Relaxed structures from a DFT study of MeSH adsorbed on hydroxylated anatase TiO2(001), with 4.7 terminal OH per nm²

They can include metastable forms and reference structures, such as a clean host or a free molecule. Learned potentials proposed many of the starting structures, and made any amorphous part.

A slab (CH16O78STi36), relaxed in r2SCAN+rVV10 with the first 63 atoms held:
132
Lattice="11.3252 0 0 0 11.3252 0 0 0 33" pbc="T T F"
H 8.209 0.358 5
H 1.219 0.565 5.51
H 5.074 3.08 5.616
O 7.602 0.597 5.709
H 11.316 2.146 5.725
O 0.296 0.587 5.818
O 3.492 0.589 5.821
H 3.692 1.567 5.768
H 7.426 2.144 5.76
O 11.254 3.138 5.788
O 4.137 3.077 5.883
O 7.269 3.125 5.881
O 0.017 5.879 6.621
O 3.733 5.895 6.627
O 7.56 5.909 6.598
O 11.28 9.149 6.622
O 3.805 9.166 6.598
O 7.571 9.197 6.658
Ti 11.31 4.165 7.205
Ti 3.755 10.856 7.22
Ti 7.536 10.867 7.233
Ti 3.772 4.221 7.28
Ti 7.527 4.213 7.252
Ti 11.322 10.812 7.269
Ti -0.001 7.499 7.414
Ti 3.772 7.538 7.405
Ti 7.549 7.511 7.417
O 9.453 11.131 7.65
O 5.666 11.151 7.643
O 1.909 3.917 7.657
O 9.411 4.004 7.693
O 5.644 4.198 7.778
O 5.663 7.532 7.775
O 9.434 7.519 7.785
O 1.884 7.566 7.78
O 1.871 10.9 7.752
O 3.765 3.738 9.233
O 7.541 3.722 9.218
O 11.323 3.737 9.187
O 7.551 11.246 9.197
O 11.315 11.25 9.237
O 3.781 11.277 9.204
O 3.774 7.502 9.328
O 7.546 7.479 9.333
O 11.324 7.494 9.337
Ti 1.874 3.714 9.639
Ti 9.431 3.734 9.633
Ti 5.655 11.305 9.639
Ti 9.438 11.298 9.65
Ti 5.659 3.75 9.663
Ti 1.887 7.501 9.727
Ti 5.658 7.518 9.728
Ti 9.437 7.51 9.728
Ti 1.89 11.271 9.658
O 1.877 1.839 10.058
O 5.665 1.846 10.059
O 9.434 1.844 10.06
O 1.883 5.615 10.093
O 5.657 5.631 10.125
O 9.435 5.617 10.103
O 1.894 9.389 10.119
O 5.66 9.404 10.093
O 9.427 9.398 10.096
O 5.631 11.286 11.614
O 9.457 11.293 11.64
O 1.901 3.721 11.662
O 5.665 3.721 11.694
O 9.384 3.722 11.662
O 1.874 7.513 11.669
O 5.658 7.52 11.697
O 9.453 7.504 11.697
O 1.876 11.295 11.662
Ti 1.86 9.414 12.048
Ti 5.666 9.411 12.032
Ti 9.477 9.411 12.047
Ti 5.641 1.834 12.08
Ti 1.88 1.866 12.096
Ti 9.412 1.865 12.079
Ti 1.886 5.613 12.085
Ti 5.667 5.594 12.121
Ti 9.425 5.591 12.12
O 3.768 9.4 12.439
O 7.561 9.406 12.421
O 3.753 1.82 12.536
O 7.533 1.767 12.481
O 11.307 1.851 12.506
O 11.322 5.545 12.511
O 3.782 5.624 12.52
O 0.01 9.388 12.469
O 7.534 5.644 12.564
O 5.663 1.545 14.008
O 1.897 6.029 13.968
O 1.88 9.408 14.019
O 9.454 9.417 13.997
O 5.67 9.462 13.984
O 1.865 1.799 14.104
O 9.386 1.811 14.065
O 9.444 5.72 14.073
O 5.628 5.779 14.116
Ti 3.789 9.425 14.34
Ti 7.575 9.393 14.326
Ti 3.777 1.448 14.521
Ti 7.542 1.401 14.46
Ti 11.309 1.537 14.468
Ti 0.006 5.984 14.476
Ti 3.766 6.096 14.475
Ti 0.026 9.392 14.452
Ti 7.554 6.032 14.557
O 11.227 11.196 14.934
O 11.22 7.667 15.031
O 3.798 7.781 15.128
O 7.553 7.753 15.1
O 3.731 11.076 15.129
O 7.595 11.066 15.097
O 0.373 4.974 15.908
O 3.375 4.97 15.88
O 3.988 2.467 15.959
O 7.307 2.476 15.954
H 3.813 3.45 16.011
H 0.167 4.005 16.05
O 7.579 5.049 16.015
O 11.133 2.493 16.073
H 7.55 4.057 16.061
H 2.415 4.942 16.073
H 6.405 2.428 16.311
H 10.274 2.456 16.51
H 2.281 11.119 16.926
H 1.651 8.542 17.043
S 0.604 9.382 17.103
H 0.726 0.363 17.558
C 1.465 10.891 17.607
H 1.823 10.785 18.628

A slab (CH16O78STi36), relaxed in r2SCAN+rVV10 with the first 63 atoms held:
132
Lattice="11.3252 0 0 0 11.3252 0 0 0 33" pbc="T T F"
H 8.209 0.358 5
H 1.219 0.565 5.51
H 5.074 3.08 5.616
O 7.602 0.597 5.709
H 11.316 2.146 5.725
O 0.296 0.587 5.818
O 3.492 0.589 5.821
H 3.692 1.567 5.768
H 7.426 2.144 5.76
O 11.254 3.138 5.788
O 4.137 3.077 5.883
O 7.269 3.125 5.881
O 0.017 5.879 6.621
O 3.733 5.895 6.627
O 7.56 5.909 6.598
O 11.28 9.149 6.622
O 3.805 9.166 6.598
O 7.571 9.197 6.658
Ti 11.31 4.165 7.205
Ti 3.755 10.856 7.22
Ti 7.536 10.867 7.233
Ti 3.772 4.221 7.28
Ti 7.527 4.213 7.252
Ti 11.322 10.812 7.269
Ti -0.001 7.499 7.414
Ti 3.772 7.538 7.405
Ti 7.549 7.511 7.417
O 9.453 11.131 7.65
O 5.666 11.151 7.643
O 1.909 3.917 7.657
O 9.411 4.004 7.693
O 5.644 4.198 7.778
O 5.663 7.532 7.775
O 9.434 7.519 7.785
O 1.884 7.566 7.78
O 1.871 10.9 7.752
O 3.765 3.738 9.233
O 7.541 3.722 9.218
O 11.323 3.737 9.187
O 7.551 11.246 9.197
O 11.315 11.25 9.237
O 3.781 11.277 9.204
O 3.774 7.502 9.328
O 7.546 7.479 9.333
O 11.324 7.494 9.337
Ti 1.874 3.714 9.639
Ti 9.431 3.734 9.633
Ti 5.655 11.305 9.639
Ti 9.438 11.298 9.65
Ti 5.659 3.75 9.663
Ti 1.887 7.501 9.727
Ti 5.658 7.518 9.728
Ti 9.437 7.51 9.728
Ti 1.89 11.271 9.658
O 1.877 1.839 10.058
O 5.665 1.846 10.059
O 9.434 1.844 10.06
O 1.883 5.615 10.093
O 5.657 5.631 10.125
O 9.435 5.617 10.103
O 1.894 9.389 10.119
O 5.66 9.404 10.093
O 9.427 9.398 10.096
O 5.646 11.285 11.602
O 9.44 11.296 11.638
O 1.871 3.722 11.672
O 5.669 3.722 11.694
O 9.43 3.725 11.68
O 1.885 7.512 11.672
O 5.659 7.517 11.699
O 9.431 7.509 11.687
O 1.884 11.295 11.656
Ti 1.883 9.413 12.041
Ti 5.656 9.409 12.031
Ti 9.432 9.414 12.03
Ti 5.653 1.827 12.076
Ti 1.883 1.859 12.107
Ti 9.435 1.864 12.099
Ti 1.879 5.611 12.097
Ti 5.667 5.588 12.124
Ti 9.435 5.601 12.126
O 3.77 9.415 12.437
O 7.544 9.413 12.423
O 11.321 9.393 12.429
O 3.766 1.849 12.53
O 7.551 1.813 12.508
O 3.777 5.618 12.53
O 11.322 5.601 12.541
O 11.315 1.819 12.551
O 7.541 5.621 12.576
O 5.668 1.399 13.963
O 1.895 6.024 13.995
O 1.879 9.42 13.994
O 9.432 9.414 13.974
O 5.661 9.466 13.982
O 1.89 1.688 14.086
O 9.406 1.692 14.095
O 5.633 5.78 14.116
O 9.452 5.87 14.069
Ti 7.545 9.396 14.345
Ti 11.318 9.408 14.349
Ti 3.771 9.428 14.356
Ti 0.004 1.432 14.526
Ti 3.79 1.409 14.507
Ti 7.538 1.372 14.467
Ti 0.01 6.096 14.514
Ti 3.771 6.095 14.482
Ti 7.557 6.051 14.554
O 3.807 7.773 15.117
O 7.528 7.765 15.128
O 7.599 11.044 15.143
O 11.293 11.083 15.118
O 11.305 7.793 15.153
O 3.735 11.055 15.164
O 4.119 2.502 15.875
O 7.132 2.492 15.889
O 0.229 5.031 15.912
O 3.426 4.967 15.906
O 11.306 2.499 15.997
H 3.874 3.471 15.954
H 0.127 4.033 15.973
H 7.49 4.043 16.013
O 7.615 5.03 15.989
H 6.171 2.505 16.08
H 2.493 4.972 16.183
H 10.755 2.276 16.804
H 8.403 2.09 17.695
H 9.461 4.492 17.686
S 9.506 2.187 18.462
C 9.489 3.995 18.652
H 10.411 4.255 19.168
H 8.638 4.299 19.257

A slab (CH16O78STi36), relaxed in r2SCAN+rVV10 with the first 63 atoms held:
132
Lattice="11.3252 0 0 0 11.3252 0 0 0 33" pbc="T T F"
H 8.209 0.358 5
H 1.219 0.565 5.51
H 5.074 3.08 5.616
O 7.602 0.597 5.709
H 11.316 2.146 5.725
O 0.296 0.587 5.818
O 3.492 0.589 5.821
H 3.692 1.567 5.768
H 7.426 2.144 5.76
O 11.254 3.138 5.788
O 4.137 3.077 5.883
O 7.269 3.125 5.881
O 0.017 5.879 6.621
O 3.733 5.895 6.627
O 7.56 5.909 6.598
O 11.28 9.149 6.622
O 3.805 9.166 6.598
O 7.571 9.197 6.658
Ti 11.31 4.165 7.205
Ti 3.755 10.856 7.22
Ti 7.536 10.867 7.233
Ti 3.772 4.221 7.28
Ti 7.527 4.213 7.252
Ti 11.322 10.812 7.269
Ti -0.001 7.499 7.414
Ti 3.772 7.538 7.405
Ti 7.549 7.511 7.417
O 9.453 11.131 7.65
O 5.666 11.151 7.643
O 1.909 3.917 7.657
O 9.411 4.004 7.693
O 5.644 4.198 7.778
O 5.663 7.532 7.775
O 9.434 7.519 7.785
O 1.884 7.566 7.78
O 1.871 10.9 7.752
O 3.765 3.738 9.233
O 7.541 3.722 9.218
O 11.323 3.737 9.187
O 7.551 11.246 9.197
O 11.315 11.25 9.237
O 3.781 11.277 9.204
O 3.774 7.502 9.328
O 7.546 7.479 9.333
O 11.324 7.494 9.337
Ti 1.874 3.714 9.639
Ti 9.431 3.734 9.633
Ti 5.655 11.305 9.639
Ti 9.438 11.298 9.65
Ti 5.659 3.75 9.663
Ti 1.887 7.501 9.727
Ti 5.658 7.518 9.728
Ti 9.437 7.51 9.728
Ti 1.89 11.271 9.658
O 1.877 1.839 10.058
O 5.665 1.846 10.059
O 9.434 1.844 10.06
O 1.883 5.615 10.093
O 5.657 5.631 10.125
O 9.435 5.617 10.103
O 1.894 9.389 10.119
O 5.66 9.404 10.093
O 9.427 9.398 10.096
O 5.651 11.287 11.607
O 9.442 11.296 11.637
O 1.875 3.721 11.674
O 5.67 3.723 11.693
O 9.426 3.725 11.678
O 1.885 7.511 11.669
O 5.662 7.517 11.699
O 9.433 7.508 11.688
O 1.883 11.292 11.655
Ti 1.885 9.411 12.04
Ti 5.66 9.41 12.031
Ti 9.435 9.415 12.03
Ti 5.657 1.83 12.082
Ti 1.88 1.856 12.11
Ti 9.434 1.866 12.095
Ti 1.878 5.61 12.094
Ti 5.672 5.588 12.124
Ti 9.433 5.601 12.126
O 3.772 9.411 12.435
O 7.547 9.409 12.423
O 11.323 9.388 12.431
O 3.767 1.84 12.529
O 7.552 1.812 12.514
O 11.312 1.821 12.547
O 3.778 5.619 12.528
O 11.322 5.596 12.54
O 7.543 5.622 12.577
O 5.666 1.446 13.984
O 1.893 6.041 13.986
O 1.884 9.404 13.993
O 9.436 9.428 13.977
O 5.661 9.47 13.98
O 1.887 1.667 14.078
O 9.413 1.702 14.092
O 5.633 5.777 14.117
O 9.454 5.86 14.072
Ti 7.548 9.403 14.345
Ti 11.322 9.399 14.349
Ti 3.774 9.419 14.353
Ti 3.785 1.401 14.5
Ti 7.544 1.388 14.485
Ti 11.311 1.423 14.526
Ti 0.01 6.086 14.51
Ti 3.773 6.093 14.472
Ti 7.558 6.053 14.563
O 3.817 7.769 15.118
O 7.529 7.773 15.125
O 0.006 11.076 15.117
O 7.586 11.052 15.139
O 11.303 7.783 15.152
O 3.731 11.053 15.162
O 4.032 2.468 15.92
O 7.192 2.509 15.9
H 3.829 3.451 15.949
O 3.39 4.945 15.876
O 0.259 5 15.893
O 11.314 2.463 16.019
H 0.08 4.015 15.981
O 7.615 5.055 16.004
H 7.557 4.064 16.06
H 2.434 4.939 16.071
H 6.256 2.506 16.168
H 0.468 2.13 16.832
H 2.788 1.764 17.548
H 1.508 4.128 18.122
S 1.771 1.725 18.434
C 1.85 3.474 18.923
H 2.862 3.734 19.222
H 1.185 3.587 19.776

A slab (CH16O78STi36), relaxed in r2SCAN+rVV10 with the first 63 atoms held:
132
Lattice="11.3252 0 0 0 11.3252 0 0 0 33" pbc="T T F"
H 8.209 0.358 5
H 1.219 0.565 5.51
H 5.074 3.08 5.616
O 7.602 0.597 5.709
H 11.316 2.146 5.725
O 0.296 0.587 5.818
O 3.492 0.589 5.821
H 3.692 1.567 5.768
H 7.426 2.144 5.76
O 11.254 3.138 5.788
O 4.137 3.077 5.883
O 7.269 3.125 5.881
O 0.017 5.879 6.621
O 3.733 5.895 6.627
O 7.56 5.909 6.598
O 11.28 9.149 6.622
O 3.805 9.166 6.598
O 7.571 9.197 6.658
Ti 11.31 4.165 7.205
Ti 3.755 10.856 7.22
Ti 7.536 10.867 7.233
Ti 3.772 4.221 7.28
Ti 7.527 4.213 7.252
Ti 11.322 10.812 7.269
Ti -0.001 7.499 7.414
Ti 3.772 7.538 7.405
Ti 7.549 7.511 7.417
O 9.453 11.131 7.65
O 5.666 11.151 7.643
O 1.909 3.917 7.657
O 9.411 4.004 7.693
O 5.644 4.198 7.778
O 5.663 7.532 7.775
O 9.434 7.519 7.785
O 1.884 7.566 7.78
O 1.871 10.9 7.752
O 3.765 3.738 9.233
O 7.541 3.722 9.218
O 11.323 3.737 9.187
O 7.551 11.246 9.197
O 11.315 11.25 9.237
O 3.781 11.277 9.204
O 3.774 7.502 9.328
O 7.546 7.479 9.333
O 11.324 7.494 9.337
Ti 1.874 3.714 9.639
Ti 9.431 3.734 9.633
Ti 5.655 11.305 9.639
Ti 9.438 11.298 9.65
Ti 5.659 3.75 9.663
Ti 1.887 7.501 9.727
Ti 5.658 7.518 9.728
Ti 9.437 7.51 9.728
Ti 1.89 11.271 9.658
O 1.877 1.839 10.058
O 5.665 1.846 10.059
O 9.434 1.844 10.06
O 1.883 5.615 10.093
O 5.657 5.631 10.125
O 9.435 5.617 10.103
O 1.894 9.389 10.119
O 5.66 9.404 10.093
O 9.427 9.398 10.096
O 5.62 11.292 11.622
O 9.441 11.287 11.633
O 1.841 3.72 11.662
O 5.71 3.721 11.677
O 9.434 3.722 11.68
O 1.895 7.511 11.676
O 5.643 7.515 11.705
O 9.434 7.512 11.686
O 1.902 11.295 11.66
Ti 1.909 9.412 12.047
Ti 5.611 9.411 12.048
Ti 9.418 9.411 12.029
Ti 5.658 1.841 12.079
Ti 1.891 1.864 12.095
Ti 9.429 1.86 12.081
Ti 1.883 5.609 12.091
Ti 5.685 5.586 12.116
Ti 9.442 5.603 12.121
O 7.526 9.404 12.422
O 11.322 9.386 12.429
O 7.563 1.769 12.485
O 11.316 1.777 12.528
O 3.763 1.884 12.515
O 3.785 5.566 12.498
O 11.322 5.615 12.531
O 3.755 9.402 12.475
O 7.558 5.643 12.56
O 5.69 1.644 14.003
O 1.898 5.969 13.985
O 1.88 9.43 14.016
O 9.421 9.417 13.98
O 5.636 9.479 14.002
O 9.42 1.728 14.083
O 1.865 1.8 14.101
O 5.659 5.654 14.104
O 9.463 5.849 14.073
Ti 7.512 9.395 14.327
Ti 11.299 9.409 14.324
Ti 3.796 5.986 14.449
Ti 7.556 1.403 14.467
Ti 0.011 1.454 14.484
Ti 3.8 1.537 14.511
Ti 0.022 6.088 14.508
Ti 3.736 9.428 14.458
Ti 7.565 6.032 14.554
O 3.9 7.661 14.964
O 3.804 11.181 15.022
O 0.007 7.794 15.144
O 7.502 7.755 15.098
O 7.565 11.067 15.098
O 11.309 11.102 15.074
O 0.263 5.044 15.924
O 3.39 4.958 15.94
O 4.012 2.473 16.016
O 7.358 2.473 15.97
O 11.204 2.507 16.017
H 0.131 4.056 16.003
O 7.646 5.05 16.009
H 3.832 3.453 16.095
H 7.613 4.058 16.064
H 2.443 4.96 16.167
H 6.454 2.446 16.324
H 10.384 2.418 16.519
H 1.508 11.082 16.899
H 2.031 8.481 16.962
S 3.107 9.278 17.097
H 3.05 0.246 17.619
C 2.281 10.802 17.61
H 1.87 10.678 18.61
